Relaxed point defects in Cd2SnSiAs4 (I-4)

Each is one defect in a periodic cell, named by the atoms that it adds and removes. Nearby atoms may have rearranged, and its site needn't be the most stable one. Unless it was free, the lattice is the bulk crystal's, which may come from another functional.

W in place of one Si atom (As24Cd12Si5Sn6W, atomic moments summing to 1.6 μB), loosely relaxed in r2SCAN+rVV10:
48
Lattice="3.0002 -9.0007 -5.7235 3.0002 9.0007 -5.7235 9.0007 -3.0002 5.7235" pbc="T T T"
Cd 5.968 -3.028 -8.582
Si 8.995 -0.015 -8.587
Cd 5.954 3.023 -8.518
As 7.646 -1.432 -7.287
As 4.384 -4.65 -7.224
As 4.366 1.348 -7.209
Sn 6.037 -0.062 -5.772
Cd 3.018 -8.999 -5.704
Sn 5.955 -6.042 -5.675
Cd 2.999 -2.996 -5.722
Cd 9.021 -3.006 -5.699
As 4.596 4.428 -4.264
As 7.367 -4.399 -4.208
As 13.393 -4.376 -4.171
As 4.656 -1.632 -4.21
As 10.662 -1.626 -4.197
As 7.403 1.546 -4.248
As 4.585 -7.615 -4.121
Cd 9.006 -6.006 -2.883
Si 6.01 -3.017 -2.872
Cd 3.017 -0.025 -2.89
Cd 9.035 -0.029 -2.882
W 5.993 2.991 -2.888
Si 12.008 -3.011 -2.845
As 1.361 -1.596 -1.563
As 10.596 1.658 -1.559
As 10.643 -10.356 -1.502
As 7.399 -7.646 -1.541
As 4.622 -4.357 -1.517
As 10.609 -4.375 -1.527
As 7.388 -1.628 -1.54
As 4.574 1.601 -1.487
As 7.438 4.389 -1.519
Sn 2.976 -2.96 -0.052
Sn 9.01 -8.992 -0.001
Cd 6.026 -6.011 -0.027
Sn 9 -2.99 -0.007
Cd 6.008 -0.03 0.017
Cd 11.94 0.015 -0.028
Sn 9.037 3.017 0.025
As 10.364 -7.369 1.534
As 7.615 -4.595 1.519
As 4.353 -1.384 1.52
As 10.371 -1.382 1.536
As 7.648 1.383 1.517
Si 8.985 -5.982 2.838
Cd 6.024 -2.94 2.87
Si 9.006 0 2.861

W in place of one Si atom (As24Cd12Si5Sn6W, charge -2), loosely relaxed in r2SCAN+rVV10:
48
Lattice="3.0002 -9.0007 -5.7235 3.0002 9.0007 -5.7235 9.0007 -3.0002 5.7235" pbc="T T T"
Cd 6.021 -0.024 -11.372
Cd 5.993 -3.109 -8.596
Si 8.994 -0.056 -8.597
Cd 5.943 3.061 -8.475
As 7.664 -1.485 -7.308
As 4.422 -4.712 -7.182
As 4.368 1.329 -7.214
Sn 6.12 -0.032 -5.791
Sn 5.887 5.994 -5.788
Sn 6.029 -6.172 -5.681
Cd 3.046 -3.003 -5.739
Cd 9.04 -3.027 -5.692
As 7.449 1.614 -4.272
As 7.353 -4.402 -4.236
As 4.689 -1.602 -4.248
As 10.663 -1.623 -4.195
As 4.58 4.324 -4.247
As 4.565 -7.615 -4.056
As 13.406 -4.432 -4.13
Cd 9.013 -5.979 -2.914
Si 6.029 -2.996 -2.901
Si 12.021 -3.018 -2.861
Cd 3.042 -0.012 -2.9
Cd 9.021 0 -2.932
W 6.026 2.982 -2.9
As 7.423 -7.668 -1.582
As 1.345 -1.555 -1.603
As 7.419 -1.615 -1.553
As 4.684 1.534 -1.558
As 10.586 1.673 -1.576
As 10.652 -10.388 -1.482
As 10.617 -4.376 -1.525
As 4.637 -4.301 -1.53
As 7.406 4.382 -1.528
Cd 6.033 -6.014 -0.106
Cd 11.93 0.021 -0.07
Sn 9.016 -8.993 -0.003
Sn 9.004 -2.983 -0.013
Cd 6.024 -0.047 0.041
Sn 9.018 3.029 0.022
As 10.363 -7.343 1.522
As 7.59 -4.587 1.49
As 4.328 -1.414 1.482
As 10.377 -1.375 1.528
As 7.667 1.368 1.543
Si 8.966 -5.956 2.823
Cd 5.992 -2.95 2.89
Si 9.019 -0.013 2.887

W in place of one Si atom (As24Cd12Si5Sn6W, charge -4), loosely relaxed in r2SCAN+rVV10:
48
Lattice="3.0002 -9.0007 -5.7235 3.0002 9.0007 -5.7235 9.0007 -3.0002 5.7235" pbc="T T T"
Cd 6.009 -0.005 -11.357
Cd 6.076 -3.103 -8.684
Si 9.044 -0.095 -8.625
Cd 5.918 3.076 -8.376
As 7.704 -1.498 -7.349
As 4.422 -4.606 -7.204
As 4.363 1.275 -7.177
Sn 6.24 0.019 -5.751
Sn 5.921 -6.196 -5.71
Cd 2.991 -2.976 -5.707
Cd 8.986 -3.018 -5.664
Sn 5.706 5.953 -5.722
As 7.292 -4.445 -4.264
As 4.691 -1.572 -4.29
As 10.627 -1.605 -4.178
As 13.408 -4.433 -4.121
As 7.371 1.797 -4.125
As 4.622 4.114 -4.089
As 4.543 -7.631 -3.99
Cd 3.027 -0.004 -2.97
Cd 9.019 0.12 -2.979
Cd 8.979 -6 -2.927
Si 5.98 -3.001 -2.94
Si 12.004 -3.013 -2.87
W 6.038 2.993 -2.603
As 7.445 -1.611 -1.676
As 1.31 -1.473 -1.655
As 7.389 -7.665 -1.562
As 10.586 -4.379 -1.552
As 10.703 -10.325 -1.475
As 4.588 -4.221 -1.485
As 4.619 1.439 -1.47
As 10.635 1.686 -1.546
As 7.515 4.519 -1.46
Cd 5.922 -6.027 -0.13
Sn 8.98 -2.948 -0.05
Cd 11.986 0.023 -0.063
Sn 9 -8.992 0.001
Cd 6.043 -0.169 0.011
Sn 9.038 3.023 0.024
As 7.565 -4.609 1.417
As 4.34 -1.495 1.467
As 10.354 -1.323 1.506
As 7.636 1.348 1.506
As 10.342 -7.347 1.554
Si 8.946 -5.898 2.816
Cd 6.11 -2.922 2.873
Si 9.038 0.064 2.887

W in place of one Si atom (As24Cd12Si5Sn6W, charge -3, atomic moments summing to 0.6 μB), loosely relaxed in r2SCAN+rVV10:
48
Lattice="3.0002 -9.0007 -5.7235 3.0002 9.0007 -5.7235 9.0007 -3.0002 5.7235" pbc="T T T"
Cd 6.012 -0.015 -11.365
Cd 6.023 -3.079 -8.619
Si 9.014 -0.07 -8.606
Cd 5.926 3.081 -8.426
As 7.683 -1.48 -7.31
As 4.415 -4.656 -7.192
As 4.356 1.321 -7.19
Sn 6.165 0.005 -5.769
Sn 5.802 5.96 -5.762
Sn 5.96 -6.181 -5.691
Cd 3.013 -2.982 -5.723
Cd 9.009 -3.02 -5.667
As 4.683 -1.581 -4.265
As 7.318 -4.425 -4.247
As 10.643 -1.608 -4.181
As 7.399 1.715 -4.2
As 4.585 4.242 -4.156
As 13.398 -4.424 -4.124
As 4.541 -7.621 -4.016
Cd 9.019 0.072 -2.957
Cd 8.999 -5.992 -2.925
Si 6.007 -2.992 -2.923
Si 12.009 -3.007 -2.858
Cd 3.038 -0.003 -2.92
W 6.026 3.003 -2.746
As 7.409 -7.663 -1.574
As 7.431 -1.604 -1.618
As 1.33 -1.518 -1.618
As 10.608 1.681 -1.555
As 10.676 -10.358 -1.478
As 10.598 -4.374 -1.539
As 4.623 -4.264 -1.508
As 4.648 1.5 -1.503
As 7.46 4.458 -1.483
Cd 5.983 -6.023 -0.113
Cd 11.947 0.027 -0.051
Sn 9.007 -8.992 0
Sn 8.987 -2.964 -0.033
Cd 6.017 -0.12 0.025
Sn 9.026 3.025 0.028
As 10.349 -7.339 1.537
As 7.576 -4.594 1.461
As 4.32 -1.457 1.478
As 10.362 -1.357 1.526
As 7.647 1.35 1.52
Si 8.953 -5.925 2.825
Cd 6.046 -2.931 2.884
Si 9.026 0.025 2.888

W in place of one Si atom (As24Cd12Si5Sn6W, charge -1, atomic moments summing to 0.8 μB), loosely relaxed in r2SCAN+rVV10:
48
Lattice="3.0002 -9.0007 -5.7235 3.0002 9.0007 -5.7235 9.0007 -3.0002 5.7235" pbc="T T T"
Cd 6.021 -0.012 -11.399
Cd 5.968 -3.056 -8.582
Si 8.993 -0.041 -8.584
Cd 5.926 3.023 -8.479
As 7.65 -1.463 -7.297
As 4.384 -4.671 -7.211
As 4.359 1.321 -7.184
Sn 6.087 -0.057 -5.757
Sn 5.952 -6.103 -5.674
Cd 3.003 -3.002 -5.726
Cd 9.022 -3.032 -5.702
As 7.353 -4.41 -4.221
As 13.392 -4.398 -4.152
As 4.664 -1.637 -4.223
As 10.661 -1.64 -4.199
As 7.415 1.571 -4.204
As 4.586 4.385 -4.226
As 4.563 -7.622 -4.071
Cd 8.998 -6.01 -2.894
Si 6.007 -3.029 -2.882
Cd 3.026 -0.024 -2.904
Cd 9.042 -0.037 -2.89
W 5.996 2.984 -2.872
Si 12.011 -3.018 -2.841
As 1.354 -1.578 -1.583
As 10.598 1.66 -1.567
As 10.646 -10.368 -1.49
As 7.392 -7.654 -1.543
As 10.601 -4.382 -1.526
As 4.613 -4.344 -1.516
As 7.387 -1.634 -1.549
As 4.59 1.579 -1.502
As 7.429 4.391 -1.534
Sn 9.005 -8.995 0.001
Cd 6.002 -6.022 -0.037
Sn 2.933 -2.977 -0.043
Sn 8.995 -2.988 -0.009
Cd 6.005 -0.028 0.013
Cd 11.946 0.028 -0.037
Sn 9.027 3.028 0.015
As 10.358 -7.366 1.537
As 7.597 -4.594 1.507
As 4.347 -1.386 1.503
As 10.369 -1.375 1.528
As 7.651 1.376 1.52
Si 8.976 -5.969 2.833
Cd 6.011 -2.934 2.872
Si 9.002 -0.003 2.867

W in place of one Si atom (As24Cd12Si5Sn6W, charge +1, atomic moments summing to 0.9 μB), loosely relaxed in r2SCAN+rVV10:
48
Lattice="3.0002 -9.0007 -5.7235 3.0002 9.0007 -5.7235 9.0007 -3.0002 5.7235" pbc="T T T"
Cd 5.938 -3.018 -8.581
Si 8.99 0 -8.587
Cd 5.956 3.01 -8.535
As 7.638 -1.432 -7.308
As 4.365 -4.64 -7.241
As 4.372 1.349 -7.206
Sn 6.014 -0.098 -5.771
Cd 3.015 -8.986 -5.71
Sn 5.931 -6.013 -5.682
Cd 9.012 -2.994 -5.715
As 7.377 -4.4 -4.216
As 13.386 -4.358 -4.184
As 4.651 -1.66 -4.197
As 10.663 -1.636 -4.206
As 7.36 1.535 -4.226
As 4.633 4.429 -4.247
As 4.588 -7.612 -4.136
Cd 8.995 -6.013 -2.874
Si 6.018 -3.036 -2.865
Cd 3.018 -0.047 -2.899
Cd 9.066 -0.038 -2.857
W 5.991 2.987 -2.886
Si 12.001 -3.012 -2.836
As 10.624 1.656 -1.557
As 10.639 -10.341 -1.497
As 7.382 -7.639 -1.526
As 4.617 -4.378 -1.517
As 10.603 -4.38 -1.529
As 1.366 -1.596 -1.544
As 7.389 -1.63 -1.548
As 4.588 1.633 -1.483
As 7.437 4.371 -1.547
Sn 3.009 -2.941 -0.053
Sn 9.003 -8.985 0.001
Cd 6.025 -6.004 -0.002
Cd 11.985 -5.998 0.002
Sn 9.003 -2.992 -0.006
Cd 6.021 -0.038 0.017
Cd 11.942 -0.007 -0.014
Sn 9.052 3.01 0.016
As 10.369 -7.376 1.536
As 7.622 -4.596 1.53
As 4.36 -1.365 1.529
As 10.371 -1.387 1.549
As 7.641 1.397 1.505
Si 9.008 -5.98 2.839
Cd 6.045 -2.912 2.845
Si 8.992 0.004 2.851

W in place of one Si atom (As48Cd24Si11Sn12W, charge +2), relaxed in r2SCAN+rVV10:
96
Lattice="-9.0007 -9.0007 -5.7235 9.0007 -9.0007 -5.7235 6.0004 -6.0004 11.447" pbc="T T T"
As 1.629 -16.624 -9.927
Cd 0.005 -15.001 -8.599
As 1.638 -19.415 -7.292
As -4.381 -13.365 -7.26
As 1.618 -13.395 -7.234
Sn 0.011 -11.936 -5.798
Cd 3.042 -15.017 -5.727
Sn 5.998 -12.013 -5.713
Cd 3.036 -9.014 -5.725
As 4.666 -19.655 -4.228
As 1.35 -16.456 -4.19
As -1.341 -13.572 -4.204
As 4.623 -13.625 -4.173
As -4.651 -10.373 -4.231
As 1.36 -10.381 -4.207
As 7.367 -10.389 -4.194
As -1.372 -7.625 -4.185
As 4.649 -7.614 -4.202
W 0.004 -15.009 -2.868
Si 6.014 -15.006 -2.862
Cd -3.077 -11.975 -2.851
Cd 8.991 -12.037 -2.895
Cd 3.049 -11.92 -2.888
Si -6.005 -9.003 -2.876
Si 0.003 -9.001 -2.861
Si 6.017 -8.99 -2.863
Cd -3.008 -6.003 -2.856
Cd 3.005 -6.013 -2.871
Cd 3.088 -18.057 -2.846
As -1.376 -10.395 -1.554
As 4.636 -22.383 -1.534
As -1.43 -16.355 -1.524
As 4.64 -16.379 -1.531
As 1.449 -13.662 -1.541
As 7.396 -13.651 -1.524
As 4.65 -10.35 -1.507
As -4.617 -7.659 -1.528
As 1.394 -7.643 -1.529
As 7.401 -7.622 -1.518
As -1.385 -4.382 -1.514
Sn 8.99 -9.088 -0.066
Sn 3.015 -21.007 -0.019
Cd 6.011 -18.033 0.001
Sn 3.078 -15.03 0.044
Sn 9.008 -15.031 -0.003
Cd 0.005 -11.984 0.002
Cd 6.013 -12.019 -0.012
Sn -2.984 -9.021 -0.013
Sn 3.018 -8.996 0.004
Cd -0.002 -6.02 -0.004
Cd 5.958 -6.013 -0.018
Sn 2.991 -3.016 -0.008
Cd 0 -0.013 0.004
As 4.365 -19.39 1.516
As 1.614 -16.621 1.501
As 7.633 -16.641 1.522
As -1.609 -13.408 1.514
As 10.377 -13.413 1.521
As 1.65 -10.629 1.514
As 7.645 -10.639 1.534
As -1.635 -7.395 1.519
As 1.642 -4.646 1.515
As 4.398 -13.372 1.552
As 4.389 -7.397 1.554
Si 2.991 -18.009 2.832
Si 8.998 -18.021 2.869
Cd 0.002 -15.018 2.879
Cd 6.041 -15.005 2.861
Cd 11.996 -15.011 2.889
Si -2.979 -12.022 2.855
Si 2.994 -12.013 2.871
Si 9.021 -12.027 2.855
Cd 5.975 -9.086 2.852
Cd -0.005 -9.018 2.854
Si 2.995 -6.023 2.866
As 10.382 -16.659 4.2
As 4.355 -16.609 4.15
As 1.616 -13.377 4.197
As 7.641 -13.379 4.212
As 4.366 -10.659 4.224
As -1.611 -10.649 4.185
As 10.394 -10.636 4.17
As 1.62 -7.396 4.19
As 4.378 -4.655 4.192
Cd 3.005 -14.993 5.721
Sn -0.001 -12.01 5.721
Sn 6.001 -12.024 5.73
Cd 9 -9.062 5.728
Cd 2.98 -9.016 5.734
Cd 2.999 -3.016 5.731
Sn 5.935 -6.002 5.782
As 1.357 -10.4 7.256
As 7.352 -10.393 7.255
As 4.606 -7.654 7.277
Si 5.998 -9.013 8.608
As 7.379 -7.644 9.925

W in place of one Si atom (As24Cd12Si5Sn6W, charge +2), relaxed in HSE06:
48
Lattice="3.0002 -9.0007 -5.7235 3.0002 9.0007 -5.7235 9.0007 -3.0002 5.7235" pbc="T T T"
Cd 5.921 -2.986 -8.561
Cd 5.977 3.01 -8.578
As 7.642 -1.414 -7.296
As 4.369 -4.634 -7.246
As 4.38 1.366 -7.238
Sn 5.975 -0.104 -5.796
Cd 3.005 -8.979 -5.722
Sn 5.931 -5.974 -5.677
Cd 9.016 -2.991 -5.713
As 4.618 -7.619 -4.171
As 7.385 -4.401 -4.207
As 13.37 -4.347 -4.198
As 4.662 -1.655 -4.186
As 10.679 -1.631 -4.22
As 7.311 1.516 -4.184
As 4.638 4.431 -4.213
Si 5.995 -8.991 -2.86
Si 6.018 -3.04 -2.857
Cd 2.998 -0.068 -2.899
W 5.996 3.002 -2.887
Cd 8.989 -6.014 -2.849
Si 11.993 -3.008 -2.84
Cd 9.076 -0.057 -2.843
As 7.462 4.35 -1.588
As 10.638 -10.326 -1.499
As 7.371 -7.64 -1.51
As 4.615 -4.394 -1.52
As 10.605 -4.373 -1.529
As 1.359 -1.62 -1.522
As 7.389 -1.638 -1.546
As 4.597 1.663 -1.527
As 10.616 1.654 -1.546
Sn 3.03 -2.941 -0.062
Sn 9.007 -8.978 -0.006
Cd 6.023 -6.002 0.016
Cd 11.981 -5.985 0.006
Sn 9.003 -3 -0.009
Cd 6.023 -0.051 0.021
Cd 11.935 -0.034 -0.012
Sn 9.056 2.984 0.038
As 10.364 -7.378 1.529
As 7.635 -4.602 1.536
As 4.348 -1.372 1.533
As 7.631 1.397 1.517
As 10.359 -1.4 1.554
Si 9.009 -5.994 2.843
Cd 6.074 -2.897 2.828
Si 8.993 0.006 2.852

W in place of one Si atom (As24Cd12Si5Sn6W, charge +1, atomic moments summing to 0.9 μB), loosely relaxed in HSE06:
48
Lattice="3.0002 -9.0007 -5.7235 3.0002 9.0007 -5.7235 9.0007 -3.0002 5.7235" pbc="T T T"
Cd 5.947 -3.022 -8.577
Si 8.99 0.002 -8.585
Cd 5.958 3.01 -8.536
As 7.635 -1.425 -7.301
As 4.367 -4.647 -7.246
As 4.369 1.343 -7.214
Sn 6.009 -0.089 -5.775
Cd 3.015 -8.988 -5.709
Sn 5.938 -6.006 -5.689
Cd 9.009 -2.997 -5.713
As 7.369 -4.402 -4.212
As 13.38 -4.368 -4.186
As 4.659 -1.652 -4.198
As 10.669 -1.632 -4.207
As 7.337 1.541 -4.222
As 4.663 4.425 -4.237
As 4.601 -7.606 -4.142
Cd 8.998 -6.013 -2.871
Si 6.017 -3.032 -2.865
Cd 3.02 -0.038 -2.901
Cd 9.063 -0.032 -2.853
W 5.992 2.984 -2.882
Si 11.998 -3.016 -2.841
As 10.633 -10.345 -1.499
As 7.38 -7.639 -1.526
As 4.618 -4.373 -1.517
As 10.604 -4.377 -1.525
As 1.374 -1.601 -1.545
As 7.389 -1.631 -1.549
As 4.592 1.654 -1.487
As 10.622 1.659 -1.549
As 7.423 4.349 -1.549
Sn 3.015 -2.946 -0.053
Sn 9 -8.987 -0.006
Cd 6.024 -6.001 0.005
Cd 11.987 -6.001 0.004
Sn 9.001 -2.991 -0.012
Cd 6.023 -0.032 0.013
Cd 11.953 -0.005 -0.007
Sn 9.043 3.008 0.011
As 10.358 -7.381 1.533
As 7.633 -4.595 1.534
As 4.352 -1.366 1.526
As 10.364 -1.388 1.543
As 7.651 1.397 1.508
Si 9.008 -5.984 2.845
Cd 6.034 -2.921 2.846
Si 8.99 -0.002 2.853

W in place of one Si atom (As24Cd12Si5Sn6W, atomic moments summing to 1.7 μB), relaxed in HSE06:
48
Lattice="3.0002 -9.0007 -5.7235 3.0002 9.0007 -5.7235 9.0007 -3.0002 5.7235" pbc="T T T"
Cd 6.017 0.001 -11.427
Cd 5.98 -3.031 -8.583
Si 8.995 -0.015 -8.586
Cd 5.958 3.021 -8.524
As 7.642 -1.425 -7.281
As 4.387 -4.655 -7.229
As 4.366 1.343 -7.216
Sn 6.034 -0.053 -5.774
Sn 5.964 -6.037 -5.685
Cd 3.001 -2.998 -5.719
Cd 9.02 -3.009 -5.699
As 4.621 4.425 -4.259
As 7.357 -4.4 -4.205
As 13.386 -4.385 -4.171
As 4.665 -1.624 -4.208
As 10.667 -1.621 -4.194
As 7.383 1.548 -4.243
As 4.6 -7.61 -4.129
Cd 9.008 -6.005 -2.88
Si 6.007 -3.016 -2.869
Cd 3.018 -0.014 -2.887
Cd 9.027 -0.023 -2.88
W 5.993 2.991 -2.883
Si 12.007 -3.013 -2.849
As 1.367 -1.601 -1.565
As 10.594 1.658 -1.554
As 10.638 -10.356 -1.506
As 7.396 -7.646 -1.543
As 4.618 -4.354 -1.515
As 10.61 -4.369 -1.524
As 7.385 -1.629 -1.539
As 4.577 1.616 -1.489
As 7.43 4.373 -1.519
Sn 2.979 -2.961 -0.051
Sn 9.006 -8.994 -0.009
Cd 6.02 -6.011 -0.018
Sn 8.998 -2.99 -0.013
Cd 6.008 -0.02 0.016
Cd 11.953 0.015 -0.021
Sn 9.031 3.017 0.016
As 10.354 -7.375 1.53
As 7.626 -4.596 1.521
As 4.348 -1.387 1.521
As 10.363 -1.383 1.53
As 7.659 1.387 1.518
Si 8.986 -5.987 2.843
Cd 6.017 -2.953 2.874
Si 9.005 -0.002 2.862

W in place of one Si atom (As24Cd12Si5Sn6W, charge -1, atomic moments summing to 0.8 μB), relaxed in HSE06:
48
Lattice="3.0002 -9.0007 -5.7235 3.0002 9.0007 -5.7235 9.0007 -3.0002 5.7235" pbc="T T T"
Cd 6.019 -0.012 -11.404
Cd 5.981 -3.062 -8.583
Si 8.992 -0.041 -8.586
Cd 5.929 3.019 -8.487
As 7.645 -1.452 -7.289
As 4.387 -4.677 -7.214
As 4.363 1.315 -7.187
Sn 6.086 -0.051 -5.754
Sn 5.963 -6.095 -5.683
Cd 3.004 -3.006 -5.721
Cd 9.024 -3.037 -5.703
Cd 8.994 2.977 -5.749
As 7.344 -4.413 -4.215
As 13.39 -4.406 -4.151
As 4.671 -1.631 -4.222
As 10.663 -1.633 -4.192
As 7.392 1.571 -4.206
As 4.615 4.389 -4.226
As 4.578 -7.617 -4.086
Cd 9.001 -6.011 -2.891
Si 6.003 -3.027 -2.877
Cd 3.031 -0.013 -2.9
Cd 9.029 -0.025 -2.89
W 5.995 2.986 -2.868
Si 12.013 -3.019 -2.846
As 1.361 -1.584 -1.587
As 10.593 1.66 -1.556
As 10.638 -10.366 -1.496
As 7.388 -7.657 -1.545
As 10.605 -4.375 -1.525
As 4.605 -4.34 -1.513
As 7.385 -1.636 -1.547
As 4.588 1.596 -1.503
As 7.425 4.373 -1.532
Sn 9 -8.999 -0.004
Sn 2.932 -2.977 -0.042
Sn 8.992 -2.99 -0.014
Cd 6.001 -0.017 0.009
Cd 11.964 0.032 -0.025
Sn 9.022 3.031 0.009
As 10.345 -7.372 1.535
As 7.61 -4.597 1.509
As 4.342 -1.391 1.502
As 10.362 -1.378 1.521
As 7.663 1.38 1.518
Si 8.973 -5.976 2.842
Cd 6.003 -2.949 2.877
Si 9.002 -0.006 2.866

W in place of one Si atom (As24Cd12Si5Sn6W, charge -2), loosely relaxed in HSE06:
48
Lattice="3.0002 -9.0007 -5.7235 3.0002 9.0007 -5.7235 9.0007 -3.0002 5.7235" pbc="T T T"
Cd 6.023 -0.025 -11.381
Cd 6.007 -3.112 -8.606
Si 8.997 -0.059 -8.597
Cd 5.947 3.054 -8.486
As 7.656 -1.476 -7.304
As 4.424 -4.713 -7.19
As 4.37 1.328 -7.214
Sn 6.118 -0.026 -5.791
Sn 5.894 5.997 -5.78
Sn 6.028 -6.159 -5.689
Cd 3.048 -3.007 -5.732
Cd 9.04 -3.029 -5.693
As 7.414 1.619 -4.266
As 7.348 -4.407 -4.229
As 4.698 -1.598 -4.245
As 10.67 -1.617 -4.189
As 4.613 4.324 -4.245
As 4.583 -7.616 -4.07
As 13.401 -4.435 -4.134
Cd 9.018 -5.985 -2.909
Si 6.023 -3 -2.899
Si 12.025 -3.017 -2.863
Cd 3.046 -0.003 -2.89
Cd 9.006 0.01 -2.94
W 6.028 2.987 -2.881
Cd 8.986 6.036 -2.826
As 7.418 -7.669 -1.581
As 1.354 -1.57 -1.605
As 7.414 -1.621 -1.556
As 4.67 1.562 -1.552
As 10.581 1.67 -1.571
As 10.649 -10.384 -1.493
As 10.624 -4.371 -1.522
As 4.627 -4.301 -1.528
As 7.406 4.368 -1.518
Cd 6.019 -6.019 -0.089
Cd 11.945 0.029 -0.057
Sn 9.013 -8.999 -0.013
Sn 9.003 -2.985 -0.02
Cd 6.017 -0.034 0.028
Sn 9.018 3.03 0.014
As 10.35 -7.352 1.519
As 7.602 -4.588 1.49
As 4.33 -1.416 1.484
As 10.37 -1.38 1.521
As 7.679 1.372 1.536
Si 8.963 -5.964 2.828
Si 9.021 -0.013 2.882

W in place of one Si atom (As24Cd12Si5Sn6W, charge -4), loosely relaxed in HSE06:
48
Lattice="3.0002 -9.0007 -5.7235 3.0002 9.0007 -5.7235 9.0007 -3.0002 5.7235" pbc="T T T"
Cd 6.005 -0.01 -11.364
Cd 6.088 -3.118 -8.687
Si 9.05 -0.098 -8.624
Cd 5.924 3.067 -8.389
As 7.699 -1.491 -7.352
As 4.429 -4.627 -7.208
As 4.365 1.273 -7.178
Sn 6.241 0.022 -5.751
Sn 5.937 -6.187 -5.706
Cd 3.001 -2.987 -5.708
Cd 8.991 -3.017 -5.675
Sn 5.703 5.963 -5.715
As 7.294 -4.439 -4.258
As 4.704 -1.578 -4.283
As 10.636 -1.599 -4.181
As 13.404 -4.438 -4.117
As 7.35 1.797 -4.113
As 4.647 4.1 -4.086
As 4.561 -7.635 -4.007
Cd 3.033 0.003 -2.975
Cd 9.009 0.119 -2.976
Cd 8.978 -6.003 -2.919
Si 5.976 -3.008 -2.926
Si 12.006 -3.009 -2.871
W 6.038 2.99 -2.589
As 7.436 -1.614 -1.662
As 1.311 -1.474 -1.666
As 7.382 -7.663 -1.557
As 10.689 -10.325 -1.48
As 10.59 -4.372 -1.547
As 4.574 -4.22 -1.481
As 4.607 1.463 -1.479
As 10.63 1.691 -1.548
As 7.511 4.497 -1.458
Cd 5.903 -6.025 -0.117
Sn 8.978 -2.955 -0.051
Cd 11.999 0.031 -0.062
Sn 8.997 -8.988 -0.006
Cd 6.036 -0.14 0.008
Sn 9.044 3.029 0.017
As 7.572 -4.605 1.414
As 4.343 -1.49 1.465
As 10.344 -1.325 1.492
As 7.654 1.361 1.508
As 10.328 -7.349 1.551
Si 8.945 -5.895 2.816
Cd 6.094 -2.935 2.879
Si 9.035 0.054 2.885

W in place of one Si atom (As24Cd12Si5Sn6W, charge -3, atomic moments summing to 0.6 μB), loosely relaxed in HSE06:
48
Lattice="3.0002 -9.0007 -5.7235 3.0002 9.0007 -5.7235 9.0007 -3.0002 5.7235" pbc="T T T"
Cd 6.009 -0.017 -11.371
Cd 6.039 -3.095 -8.629
Si 9.017 -0.072 -8.605
Cd 5.929 3.068 -8.438
As 7.676 -1.472 -7.312
As 4.421 -4.668 -7.196
As 4.357 1.316 -7.189
Sn 6.164 0.008 -5.767
Sn 5.81 5.966 -5.754
Sn 5.974 -6.171 -5.693
Cd 3.02 -2.989 -5.719
Cd 9.013 -3.019 -5.675
As 4.694 -1.581 -4.258
As 7.316 -4.421 -4.241
As 10.647 -1.6 -4.178
As 7.368 1.719 -4.197
As 4.62 4.235 -4.162
As 13.395 -4.429 -4.12
As 4.562 -7.622 -4.033
Cd 8.999 0.078 -2.962
Cd 9.001 -5.991 -2.917
Si 5.999 -2.999 -2.913
Si 12.012 -3.004 -2.861
Cd 3.038 0.001 -2.914
W 6.027 3.005 -2.732
As 7.404 -7.663 -1.571
As 7.424 -1.612 -1.61
As 1.333 -1.532 -1.619
As 10.598 1.68 -1.555
As 10.666 -10.353 -1.485
As 10.604 -4.366 -1.534
As 4.609 -4.268 -1.505
As 4.637 1.523 -1.509
As 7.458 4.442 -1.479
Cd 5.971 -6.025 -0.098
Sn 9.003 -8.993 -0.007
Sn 8.986 -2.967 -0.034
Cd 6.013 -0.094 0.017
Cd 11.959 0.036 -0.044
Sn 9.028 3.031 0.021
As 10.336 -7.345 1.534
As 7.586 -4.593 1.461
As 4.323 -1.452 1.478
As 10.354 -1.358 1.518
As 7.661 1.362 1.519
Si 8.95 -5.931 2.829
Cd 6.034 -2.944 2.89
Si 9.024 0.022 2.885
